Relaxed surfaces of HfScAu2 (Fm-3m)

Miller indices refer to the conventional cell with roughly a = 6.7 Å. A slab's termination, or an adsorbate's site, needn't be the most stable one. Unless it was free, the lattice is the bulk crystal's, which may come from another functional.

A (110) slab (14 Au, 7 Hf and 7 Sc atoms), relaxed in r2SCAN with the first 12 atoms held:
28
Lattice="4.7856 0 0 0 6.7679 0 0 0 29.3569" pbc="T T F"
Hf 0 0 12.286
Au 2.393 1.692 12.286
Sc 0 3.384 12.286
Au 2.393 5.076 12.286
Sc 2.393 0 14.678
Au 0 1.692 14.678
Hf 2.393 3.384 14.678
Au 0 5.076 14.678
Hf 0 0 17.071
Au 2.393 1.692 17.071
Sc 0 3.384 17.071
Au 2.393 5.076 17.071
Sc 0 3.384 7.304
Hf 0 0 7.621
Au 2.393 1.626 7.683
Au 2.393 5.142 7.683
Au 0 1.853 9.746
Au 0 4.914 9.746
Hf 2.393 3.384 9.875
Sc 2.393 0 9.976
Sc 2.393 0 19.381
Hf 2.393 3.384 19.482
Au 0 1.853 19.611
Au 0 4.914 19.611
Hf 0 0 21.736
Au 2.393 1.626 21.674
Au 2.393 5.142 21.674
Sc 0 3.384 22.053

A (111) slab (16 Au, 8 Hf and 8 Sc atoms), relaxed in r2SCAN with the first 14 atoms held:
32
Lattice="4.7856 0 0 0 8.2889 0 0 0 30.6298" pbc="T T F"
Au 0 0 12.384
Au 2.393 4.144 12.384
Hf 0 2.763 13.361
Hf 2.393 6.907 13.361
Au 2.393 1.381 14.338
Au 0 5.526 14.338
Sc 0 0 15.315
Sc 2.393 4.144 15.315
Au 0 2.763 16.292
Au 2.393 6.907 16.292
Hf 2.393 1.381 17.269
Hf 0 5.526 17.269
Au 0 0 18.245
Au 2.393 4.144 18.245
Sc 0 2.792 7.649
Au 2.393 1.586 8.572
Au 0 5.423 8.736
Hf 0 0.024 9.351
Hf 2.393 4.187 9.493
Au 2.393 6.99 9.713
Au 0 2.624 10.575
Sc 2.393 1.223 11.4
Sc 0 5.643 11.406
Sc 0 2.921 19.23
Sc 2.393 6.79 19.224
Au 2.393 1.52 20.055
Au 0 5.444 20.917
Hf 0 8.246 21.137
Hf 2.393 4.12 21.279
Au 2.393 7.011 21.894
Au 0 2.558 22.057
Sc 2.393 1.352 22.981

A (331) slab (28 Au, 14 Hf and 14 Sc atoms), relaxed in r2SCAN with the first 22 atoms held:
56
Lattice="9.5712 0 0 2.3928 10.43 0 0 0 25.8686" pbc="T T F"
Au 2.393 9.332 10.993
Au 7.178 9.332 10.993
Hf 4.786 7.685 11.382
Hf 9.571 7.685 11.382
Au 2.393 6.038 11.77
Au 7.178 6.038 11.77
Sc 4.786 4.392 12.158
Sc 9.571 4.392 12.158
Au 2.393 2.745 12.546
Au 7.178 2.745 12.546
Hf 4.786 1.098 12.934
Hf 9.571 1.098 12.934
Au 4.786 9.881 13.322
Au 9.571 9.881 13.322
Sc 2.393 8.234 13.711
Sc 7.178 8.234 13.711
Au 4.786 6.587 14.099
Au 9.571 6.587 14.099
Hf 2.393 4.941 14.487
Hf 7.178 4.941 14.487
Au 4.786 3.294 14.875
Au 9.571 3.294 14.875
Sc 4.773 3.286 7.681
Au 2.478 1.607 8.138
Au 7.084 1.627 8.14
Hf 9.563 0.036 8.41
Hf 4.786 0.065 8.406
Au 9.577 8.916 8.846
Sc 2.39 7.146 8.945
Au 4.772 8.909 8.866
Sc 7.173 7.173 8.95
Au 4.78 5.547 9.316
Au 9.562 2.495 9.632
Au 9.569 5.515 9.633
Hf 2.401 3.913 9.819
Hf 7.159 3.934 9.81
Au 4.775 2.168 10.393
Sc 2.288 0.64 10.668
Sc 7.28 0.65 10.668
Sc 7.077 1.545 15.201
Sc 2.498 1.556 15.201
Au 0.01 0.028 15.476
Hf 4.777 8.713 16.05
Hf 9.591 8.692 16.059
Au 7.181 7.111 16.236
Au 7.187 10.131 16.237
Au 2.398 7.078 16.553
Sc 4.788 5.48 16.923
Sc 9.576 5.453 16.918
Au 2.407 3.717 17.002
Au 7.173 3.71 17.023
Hf 9.571 2.13 17.462
Hf 4.794 2.159 17.459
Au 2.307 0.589 17.731
Au 7.273 0.569 17.729
Sc 2.405 9.34 18.187

A (211) slab (16 Au, 8 Hf and 8 Sc atoms), relaxed in r2SCAN with the first 16 atoms held:
32
Lattice="4.7856 0 0 0 11.7223 0 0 0 24.6704" pbc="T T F"
Au 0 0.977 10.263
Hf 0 3.907 10.263
Au 0 6.838 10.263
Sc 0 9.769 10.263
Hf 2.393 0 11.644
Au 2.393 2.931 11.644
Sc 2.393 5.861 11.644
Au 2.393 8.792 11.644
Sc 0 1.954 13.026
Au 0 4.884 13.026
Hf 0 7.815 13.026
Au 0 10.745 13.026
Au 2.393 0.977 14.407
Hf 2.393 3.907 14.407
Au 2.393 6.838 14.407
Sc 2.393 9.769 14.407
Sc 0 5.783 7.537
Au 0 2.871 7.72
Hf 0 11.696 7.701
Au 0 8.758 7.765
Au 2.393 10.599 8.376
Sc 2.393 1.943 8.791
Au 2.393 4.983 8.834
Hf 2.393 7.794 8.813
Au 0 2.832 15.837
Hf 0 0.021 15.857
Sc 0 5.872 15.879
Au 0 8.938 16.295
Au 2.393 10.779 16.905
Au 2.393 4.944 16.95
Hf 2.393 7.841 16.97
Sc 2.393 2.032 17.133
